Relaxed structures from a DFT study of Ar on Ni's site at the 1/2⟨110⟩ edge dislocation in Ni (Fm-3m)

They can include metastable forms and reference structures, such as a clean host or a free molecule. Learned potentials proposed many of the starting structures, and made any amorphous part.

The defect in the perfect supercell (ArNi287, net moment 183.7 μB), relaxed in RPBE with the first 48 atoms held:
288
Lattice="20.1097 0 0 10.0548 18.4719 0 0 0 8.7077" pbc="T T T"
Ni 5.027 6.157 0
Ni 7.541 6.157 0
Ni 10.055 6.157 0
Ni 12.569 6.157 0
Ni 8.798 2.052 0.726
Ni 16.339 8.21 0.726
Ni 18.853 8.21 0.726
Ni 21.367 8.21 0.726
Ni 18.853 14.367 0.726
Ni 7.541 4.105 1.451
Ni 10.055 4.105 1.451
Ni 17.596 10.262 1.451
Ni 20.11 10.262 1.451
Ni 8.798 0 2.177
Ni 6.284 6.157 2.177
Ni 8.798 6.157 2.177
Ni 11.312 6.157 2.177
Ni 18.853 12.315 2.177
Ni 15.082 8.21 2.903
Ni 17.596 8.21 2.903
Ni 20.11 8.21 2.903
Ni 22.623 8.21 2.903
Ni 8.798 4.105 3.628
Ni 18.853 10.262 3.628
Ni 5.027 6.157 4.354
Ni 7.541 6.157 4.354
Ni 10.055 6.157 4.354
Ni 12.569 6.157 4.354
Ni 8.798 2.052 5.08
Ni 16.339 8.21 5.08
Ni 18.853 8.21 5.08
Ni 21.367 8.21 5.08
Ni 18.853 14.367 5.08
Ni 7.541 4.105 5.805
Ni 10.055 4.105 5.805
Ni 17.596 10.262 5.805
Ni 20.11 10.262 5.805
Ni 8.798 0 6.531
Ni 6.284 6.157 6.531
Ni 8.798 6.157 6.531
Ni 11.312 6.157 6.531
Ni 18.853 12.315 6.531
Ni 15.082 8.21 7.257
Ni 17.596 8.21 7.257
Ni 20.11 8.21 7.257
Ni 22.623 8.21 7.257
Ni 8.798 4.105 7.982
Ni 18.853 10.262 7.982
Ni 2.544 0.013 0.003
Ni 5.044 0.005 0.004
Ni 7.547 0.002 0.001
Ni 10.05 0.002 0.002
Ni 12.553 0.006 0.005
Ni 15.053 0.014 0.004
Ni 0.069 0.11 0.028
Ni 17.529 0.11 0.028
Ni 15.08 6.163 -0.001
Ni 22.626 6.163 0
Ni 7.535 12.284 0.01
Ni 10.06 12.283 0.01
Ni 12.572 12.309 0.003
Ni 15.086 12.312 -0.001
Ni 20.108 12.313 -0.001
Ni 25.132 12.31 0.003
Ni 1.282 2.09 0.731
Ni 3.784 2.061 0.729
Ni 6.29 2.055 0.728
Ni 11.307 2.056 0.728
Ni 13.812 2.062 0.729
Ni 16.316 2.091 0.731
Ni 18.853 2.085 0.72
Ni 6.283 8.205 0.729
Ni 8.798 8.202 0.73
Ni 11.313 8.204 0.729
Ni 13.825 8.211 0.727
Ni 23.88 8.211 0.727
Ni 11.311 14.368 0.726
Ni 13.835 14.364 0.724
Ni 16.345 14.365 0.724
Ni 21.36 14.366 0.724
Ni 23.869 14.365 0.724
Ni 26.393 14.369 0.726
Ni 8.797 14.259 0.804
Ni 17.594 4.123 1.446
Ni 20.112 4.123 1.446
Ni 2.521 4.116 1.452
Ni 5.032 4.109 1.453
Ni 12.564 4.109 1.453
Ni 15.076 4.116 1.452
Ni 7.539 10.247 1.459
Ni 10.057 10.247 1.46
Ni 12.57 10.26 1.454
Ni 15.084 10.261 1.451
Ni 22.622 10.261 1.451
Ni 25.136 10.261 1.454
Ni 10.125 16.422 1.548
Ni 12.603 16.423 1.458
Ni 15.103 16.42 1.454
Ni 17.602 16.419 1.452
Ni 20.104 16.42 1.452
Ni 22.603 16.421 1.454
Ni 25.103 16.424 1.459
Ni 27.581 16.422 1.548
Ni 1.283 0.018 2.18
Ni 3.788 0.006 2.182
Ni 6.293 0.003 2.18
Ni 11.304 0.003 2.18
Ni 13.808 0.007 2.183
Ni 16.314 0.017 2.18
Ni 18.853 0.002 2.155
Ni 3.773 6.161 2.178
Ni 13.823 6.161 2.177
Ni 16.337 6.163 2.176
Ni 18.853 6.165 2.173
Ni 21.369 6.163 2.176
Ni 8.798 12.279 2.206
Ni 11.314 12.31 2.183
Ni 13.831 12.311 2.175
Ni 16.343 12.312 2.175
Ni 21.363 12.313 2.175
Ni 23.875 12.311 2.175
Ni 26.392 12.31 2.183
Ni 2.526 2.062 2.907
Ni 5.035 2.057 2.906
Ni 7.544 2.054 2.905
Ni 10.052 2.054 2.904
Ni 12.561 2.057 2.906
Ni 15.071 2.062 2.907
Ni 17.592 2.063 2.888
Ni 20.114 2.063 2.888
Ni 5.028 8.21 2.905
Ni 7.541 8.204 2.908
Ni 10.055 8.204 2.908
Ni 12.568 8.21 2.905
Ni 10.062 14.356 2.927
Ni 12.582 14.36 2.898
Ni 15.091 14.363 2.899
Ni 17.599 14.365 2.901
Ni 20.106 14.366 2.901
Ni 22.614 14.364 2.899
Ni 25.122 14.361 2.898
Ni 27.643 14.356 2.928
Ni 3.775 4.109 3.629
Ni 6.287 4.106 3.63
Ni 11.309 4.107 3.63
Ni 13.821 4.109 3.629
Ni 16.338 4.11 3.624
Ni 18.853 4.116 3.618
Ni 21.368 4.11 3.624
Ni 6.282 10.257 3.633
Ni 8.798 10.251 3.639
Ni 11.313 10.257 3.633
Ni 13.83 10.257 3.628
Ni 16.342 10.26 3.627
Ni 21.364 10.261 3.627
Ni 23.876 10.258 3.627
Ni 11.36 16.419 3.628
Ni 13.853 16.419 3.628
Ni 16.35 16.419 3.628
Ni 18.853 16.419 3.628
Ni 21.356 16.419 3.628
Ni 23.853 16.42 3.629
Ni 26.346 16.42 3.629
Ni 28.908 16.419 3.628
Ni 0.008 0.011 4.329
Ni 17.589 0.011 4.329
Ni 17.596 6.163 4.349
Ni 20.11 6.163 4.349
Ni 12.58 12.305 4.35
Ni 25.125 12.305 4.35
Ni 2.529 0.006 4.359
Ni 5.037 0.003 4.358
Ni 7.545 0.001 4.356
Ni 10.052 0.002 4.356
Ni 12.56 0.004 4.358
Ni 15.068 0.007 4.359
Ni 15.083 6.157 4.352
Ni 22.623 6.157 4.352
Ni 7.537 12.304 4.369
Ni 10.059 12.303 4.369
Ni 15.09 12.31 4.351
Ni 17.599 12.313 4.353
Ni 20.107 12.313 4.352
Ni 22.616 12.31 4.351
Ni 1.259 2.057 5.074
Ni 3.776 2.056 5.081
Ni 6.288 2.054 5.082
Ni 11.308 2.055 5.082
Ni 13.82 2.056 5.081
Ni 16.337 2.057 5.074
Ni 18.853 2.088 5.051
Ni 6.282 8.204 5.081
Ni 8.798 8.202 5.084
Ni 11.314 8.204 5.081
Ni 13.828 8.206 5.079
Ni 23.878 8.206 5.079
Ni 11.337 14.349 5.077
Ni 26.368 14.349 5.077
Ni 8.798 14.365 5.102
Ni 13.843 14.36 5.074
Ni 16.347 14.364 5.077
Ni 21.358 14.364 5.077
Ni 23.862 14.361 5.075
Ni 10.125 16.417 5.709
Ni 27.581 16.417 5.71
Ni 2.515 4.106 5.803
Ni 5.029 4.106 5.806
Ni 12.567 4.106 5.806
Ni 15.081 4.107 5.803
Ni 17.594 4.12 5.797
Ni 20.112 4.12 5.797
Ni 7.539 10.244 5.811
Ni 10.057 10.244 5.811
Ni 12.575 10.251 5.805
Ni 15.087 10.258 5.804
Ni 22.619 10.258 5.804
Ni 25.13 10.251 5.805
Ni 12.603 16.415 5.798
Ni 15.103 16.418 5.802
Ni 17.602 16.419 5.805
Ni 20.104 16.419 5.805
Ni 22.603 16.419 5.803
Ni 25.103 16.416 5.799
Ni 3.782 0.002 6.533
Ni 6.291 0.001 6.533
Ni 11.306 0.002 6.533
Ni 13.815 0.003 6.533
Ni 16.34 -0.002 6.531
Ni 18.854 0.107 6.453
Ni 3.77 6.156 6.53
Ni 13.826 6.156 6.53
Ni 16.337 6.162 6.527
Ni 18.853 6.165 6.527
Ni 21.368 6.162 6.528
Ni 8.798 12.282 6.537
Ni 11.335 12.276 6.526
Ni 13.838 12.306 6.528
Ni 16.344 12.311 6.529
Ni 21.361 12.312 6.529
Ni 23.867 12.306 6.528
Ni 26.369 12.277 6.526
Ni 11.313 18.47 6.531
Ni 17.591 2.084 7.247
Ni 20.116 2.083 7.247
Ni 10.121 14.258 7.229
Ni 27.583 14.258 7.229
Ni 2.519 2.057 7.254
Ni 5.031 2.054 7.258
Ni 7.543 2.054 7.258
Ni 10.053 2.054 7.258
Ni 12.565 2.055 7.258
Ni 15.078 2.058 7.254
Ni 5.024 8.204 7.257
Ni 7.539 8.201 7.26
Ni 10.056 8.201 7.26
Ni 12.571 8.204 7.257
Ni 12.597 14.353 7.253
Ni 15.098 14.361 7.252
Ni 17.601 14.365 7.255
Ni 20.104 14.365 7.255
Ni 22.607 14.362 7.253
Ni 25.107 14.354 7.253
Ni 3.773 4.107 7.982
Ni 6.285 4.106 7.982
Ni 11.311 4.106 7.982
Ni 13.824 4.107 7.982
Ni 16.335 4.121 7.977
Ni 18.853 4.124 7.975
Ni 21.372 4.12 7.977
Ni 6.279 10.246 7.987
Ni 8.798 10.243 7.989
Ni 11.316 10.246 7.987
Ni 13.827 10.259 7.983
Ni 16.34 10.261 7.982
Ni 21.365 10.261 7.982
Ni 23.878 10.259 7.983
Ni 11.448 16.419 7.982
Ni 13.874 16.419 7.982
Ni 16.353 16.419 7.982
Ni 18.853 16.419 7.982
Ni 21.353 16.42 7.983
Ni 23.831 16.42 7.983
Ni 26.258 16.419 7.982
Ar 28.908 16.419 7.983
Ni 17.595 6.166 8.705
Ni 20.111 6.166 8.705
Ni 17.598 12.313 8.707
Ni 22.62 12.313 8.707
